Relaxed structures: TiVN

In TiVN, every N atom was replaced by C or As. Each began in the structure of TiVN, and the atoms and the lattice relaxed within its symmetry.

TiVN (P4/nmm), relaxed in LDA (VASP):
{"group": "P4/nmm", "origin": 2, "cell": {"a": 2.989, "c": 7.076}, "sites": [["N", "2c", 0.25, 0.25, 0.1453], ["Ti", "2c", 0.25, 0.25, 0.8583], ["V", "2c", 0.25, 0.25, 0.4178]]}

TiVN (P4/nmm), relaxed in SOGGA (VASP):
{"group": "P4/nmm", "origin": 2, "cell": {"a": 3.009, "c": 7.113}, "sites": [["N", "2c", 0.25, 0.25, 0.1447], ["Ti", "2c", 0.25, 0.25, 0.8581], ["V", "2c", 0.25, 0.25, 0.4165]]}

TiVN (P4/nmm), relaxed in SCAN (VASP):
{"group": "P4/nmm", "origin": 2, "cell": {"a": 3.031, "c": 7.138}, "sites": [["N", "2c", 0.25, 0.25, 0.1435], ["Ti", "2c", 0.25, 0.25, 0.8554], ["V", "2c", 0.25, 0.25, 0.4178]]}

TiVN (P4/nmm), relaxed in HSE06 (our DFT code):
{"group": "P4/nmm", "origin": 2, "cell": {"a": 3.029, "c": 7.063}, "sites": [["N", "2c", 0.25, 0.25, 0.1449], ["Ti", "2c", 0.25, 0.25, 0.857], ["V", "2c", 0.25, 0.25, 0.4185]]}

TiVC (P4/nmm), relaxed in PBEsol (our DFT code):
{"group": "P4/nmm", "origin": 2, "cell": {"a": 3.049, "c": 7.338}, "sites": [["C", "2c", 0.25, 0.25, 0.1481], ["Ti", "2c", 0.25, 0.25, 0.8603], ["V", "2c", 0.25, 0.25, 0.415]]}

TiVC (P4/nmm), relaxed in SOGGA (VASP):
{"group": "P4/nmm", "origin": 2, "cell": {"a": 3.043, "c": 7.336}, "sites": [["C", "2c", 0.25, 0.25, 0.1476], ["Ti", "2c", 0.25, 0.25, 0.8602], ["V", "2c", 0.25, 0.25, 0.4141]]}

TiVC (P4/nmm), relaxed in SCAN (VASP):
{"group": "P4/nmm", "origin": 2, "cell": {"a": 3.078, "c": 7.326}, "sites": [["C", "2c", 0.25, 0.25, 0.1487], ["Ti", "2c", 0.25, 0.25, 0.8584], ["V", "2c", 0.25, 0.25, 0.4181]]}

TiVC (P4/nmm), relaxed in HSE06 (our DFT code):
{"group": "P4/nmm", "origin": 2, "cell": {"a": 3.066, "c": 7.283}, "sites": [["C", "2c", 0.25, 0.25, 0.1488], ["Ti", "2c", 0.25, 0.25, 0.8595], ["V", "2c", 0.25, 0.25, 0.4164]]}

TiVC (P4/nmm), relaxed in LDA (SIESTA):
{"group": "P4/nmm", "origin": 2, "cell": {"a": 3.032, "c": 7.288}, "sites": [["C", "2c", 0.25, 0.25, 0.1482], ["Ti", "2c", 0.25, 0.25, 0.8596], ["V", "2c", 0.25, 0.25, 0.4168]]}

TiVAs (P4/nmm), relaxed in PBEsol (our DFT code):
{"group": "P4/nmm", "origin": 2, "cell": {"a": 3.415, "c": 7.909}, "sites": [["As", "2c", 0.25, 0.25, 0.1215], ["Ti", "2c", 0.25, 0.25, 0.7747], ["V", "2c", 0.25, 0.25, 0.4403]]}

TiVAs (P4/nmm), relaxed in LDA (VASP):
{"group": "P4/nmm", "origin": 2, "cell": {"a": 3.4, "c": 7.806}, "sites": [["As", "2c", 0.25, 0.25, 0.1235], ["Ti", "2c", 0.25, 0.25, 0.7757], ["V", "2c", 0.25, 0.25, 0.4437]]}

TiVAs (P4/nmm), relaxed in SOGGA (VASP):
{"group": "P4/nmm", "origin": 2, "cell": {"a": 3.385, "c": 7.944}, "sites": [["As", "2c", 0.25, 0.25, 0.1169], ["Ti", "2c", 0.25, 0.25, 0.7724], ["V", "2c", 0.25, 0.25, 0.4362]]}

TiVAs (P4/nmm), relaxed in SCAN (VASP):
{"group": "P4/nmm", "origin": 2, "cell": {"a": 3.458, "c": 7.873}, "sites": [["As", "2c", 0.25, 0.25, 0.1249], ["Ti", "2c", 0.25, 0.25, 0.7761], ["V", "2c", 0.25, 0.25, 0.4433]]}

TiVAs (P4/nmm), relaxed in HSE06 (our DFT code):
{"group": "P4/nmm", "origin": 2, "cell": {"a": 3.443, "c": 7.909}, "sites": [["As", "2c", 0.25, 0.25, 0.1262], ["Ti", "2c", 0.25, 0.25, 0.7753], ["V", "2c", 0.25, 0.25, 0.4429]]}

TiVC (P4/nmm), held on the lattice of TiVN, relaxed in r2SCAN (our DFT code):
{"group": "P4/nmm", "origin": 2, "cell": {"a": 3.038, "c": 7.136}, "sites": [["C", "2c", 0.25, 0.25, 0.1478], ["Ti", "2c", 0.25, 0.25, 0.8564], ["V", "2c", 0.25, 0.25, 0.4187]]}

TiVC (P4/nmm), held on the lattice of TiVN, relaxed in PBEsol (our DFT code):
{"group": "P4/nmm", "origin": 2, "cell": {"a": 3.013, "c": 7.123}, "sites": [["C", "2c", 0.25, 0.25, 0.1479], ["Ti", "2c", 0.25, 0.25, 0.8567], ["V", "2c", 0.25, 0.25, 0.4195]]}

TiVC (P4/nmm), held on the lattice of TiVN, relaxed in SOGGA (VASP):
{"group": "P4/nmm", "origin": 2, "cell": {"a": 3.008, "c": 7.113}, "sites": [["C", "2c", 0.25, 0.25, 0.1474], ["Ti", "2c", 0.25, 0.25, 0.8564], ["V", "2c", 0.25, 0.25, 0.4187]]}

TiVC (P4/nmm), held on the lattice of TiVN, relaxed in SCAN (VASP):
{"group": "P4/nmm", "origin": 2, "cell": {"a": 3.031, "c": 7.138}, "sites": [["C", "2c", 0.25, 0.25, 0.1486], ["Ti", "2c", 0.25, 0.25, 0.8562], ["V", "2c", 0.25, 0.25, 0.42]]}

TiVC (P4/nmm), held on the lattice of TiVN, relaxed in HSE06 (our DFT code):
{"group": "P4/nmm", "origin": 2, "cell": {"a": 3.029, "c": 7.063}, "sites": [["C", "2c", 0.25, 0.25, 0.1483], ["Ti", "2c", 0.25, 0.25, 0.8561], ["V", "2c", 0.25, 0.25, 0.4195]]}

TiVC (P4/nmm), held on the lattice of TiVN, relaxed in LDA (SIESTA):
{"group": "P4/nmm", "origin": 2, "cell": {"a": 2.995, "c": 7.091}, "sites": [["C", "2c", 0.25, 0.25, 0.1483], ["Ti", "2c", 0.25, 0.25, 0.8563], ["V", "2c", 0.25, 0.25, 0.4212]]}
